Relaxed structures: Ir(111) on HfSiO4(101) (zircon structure)

The metal film is strained to fit the substrate, and the learned potential PET-MAD placed it. DFT then relaxed the substrate's upper half and the film's two nearest planes, with the rest of the film rigid.

The substrate's slab alone (12 Hf, 48 O and 12 Si atoms), relaxed in r2SCAN+rVV10:
72
Lattice="5.5184 0 0 0.684 15.8336 0 0 0 27.4997" pbc="T T F"
O 4.933 0.012 5.5
O 1.772 3.197 5.501
O 3.321 5.29 5.5
O 5.679 8.475 5.501
O 1.71 10.568 5.5
O 4.067 13.753 5.501
Hf 0.787 1.461 5.626
Hf 4.694 6.739 5.626
Hf 3.083 12.017 5.626
O 4.683 2.662 5.895
O 3.071 7.94 5.895
O 1.46 13.218 5.895
Si 2.073 4.594 6.246
Si 0.461 9.872 6.246
Si 4.369 15.15 6.246
O 2.343 0.309 6.289
O 0.731 5.587 6.289
O 4.638 10.865 6.289
Si 4.738 2.62 7.476
Si 3.127 7.898 7.476
Si 1.516 13.176 7.476
O 0.556 1.631 7.64
O 4.463 6.909 7.64
O 2.851 12.187 7.64
O 2.191 4.507 7.919
O 0.579 9.785 7.919
O 4.486 15.063 7.919
O 3.47 2.039 8.279
O 4.924 4.003 8.279
O 1.858 7.317 8.279
O 3.313 9.281 8.279
O 5.765 12.595 8.279
O 1.701 14.559 8.279
Hf 2.064 0.515 8.593
Hf 0.452 5.793 8.593
Hf 4.359 11.071 8.593
Hf 3.125 3.814 9.654
Hf 1.514 9.092 9.654
Hf 5.421 14.37 9.654
O 0.3 0.299 9.977
O 1.755 2.265 9.977
O 4.207 5.577 9.977
O 5.662 7.543 9.977
O 2.595 10.855 9.977
O 4.05 12.821 9.977
O 1.421 5.075 10.364
O 5.328 10.353 10.364
O 3.717 15.631 10.364
O 4.656 2.681 10.62
O 3.045 7.959 10.62
O 1.433 13.237 10.62
Si 0.475 1.691 10.771
Si 4.382 6.969 10.771
Si 2.771 12.246 10.771
O 2.875 3.999 11.986
Si 1.54 4.987 12.047
O 1.264 9.277 11.986
Si 5.446 10.265 12.047
O 5.171 14.554 11.986
Si 3.835 15.543 12.047
O 0.538 1.644 12.353
O 4.445 6.921 12.353
O 2.834 12.199 12.353
Hf 4.435 2.844 12.629
Hf 2.824 8.122 12.629
Hf 1.212 13.4 12.629
O 3.449 1.109 12.782
O 0.287 4.293 12.782
O 1.838 6.387 12.782
O 4.194 9.571 12.782
O 5.745 11.665 12.782
O 2.583 14.849 12.782

The strained film alone (56 Ir atoms), relaxed in r2SCAN+rVV10:
56
Lattice="5.5184 0 0 0.684 15.8336 0 0 0 27.4997" pbc="T T F"
Ir 1.721 1.502 15.094
Ir 4.481 1.502 15.094
Ir 0.242 3.764 15.094
Ir 3.002 3.764 15.094
Ir 1.523 6.026 15.094
Ir 4.282 6.026 15.094
Ir 2.803 8.288 15.094
Ir 5.562 8.288 15.094
Ir 1.324 10.55 15.094
Ir 4.083 10.55 15.094
Ir 2.604 12.812 15.094
Ir 5.363 12.812 15.094
Ir 1.125 15.074 15.094
Ir 3.884 15.074 15.094
Ir 0.352 0.777 17.281
Ir 3.111 0.777 17.281
Ir 1.632 3.039 17.281
Ir 4.392 3.039 17.281
Ir 2.913 5.301 17.281
Ir 5.672 5.301 17.281
Ir 1.434 7.563 17.281
Ir 4.193 7.563 17.281
Ir 2.714 9.825 17.281
Ir 5.473 9.825 17.281
Ir 1.235 12.087 17.281
Ir 3.994 12.087 17.281
Ir 2.515 14.349 17.281
Ir 5.274 14.349 17.281
Ir 1.745 0.043 19.467
Ir 4.504 0.043 19.467
Ir 0.266 2.305 19.467
Ir 3.025 2.305 19.467
Ir 1.546 4.567 19.467
Ir 4.305 4.567 19.467
Ir 2.826 6.829 19.467
Ir 5.586 6.829 19.467
Ir 1.347 9.091 19.467
Ir 4.107 9.091 19.467
Ir 2.628 11.353 19.467
Ir 5.387 11.353 19.467
Ir 1.149 13.615 19.467
Ir 3.908 13.615 19.467
Ir 1.679 1.551 21.68
Ir 4.438 1.551 21.68
Ir 0.2 3.813 21.68
Ir 2.959 3.813 21.68
Ir 1.48 6.075 21.68
Ir 4.239 6.075 21.68
Ir 2.76 8.337 21.68
Ir 5.519 8.337 21.68
Ir 1.281 10.599 21.68
Ir 4.04 10.599 21.68
Ir 2.561 12.861 21.68
Ir 5.321 12.861 21.68
Ir 1.082 15.123 21.68
Ir 3.842 15.123 21.68
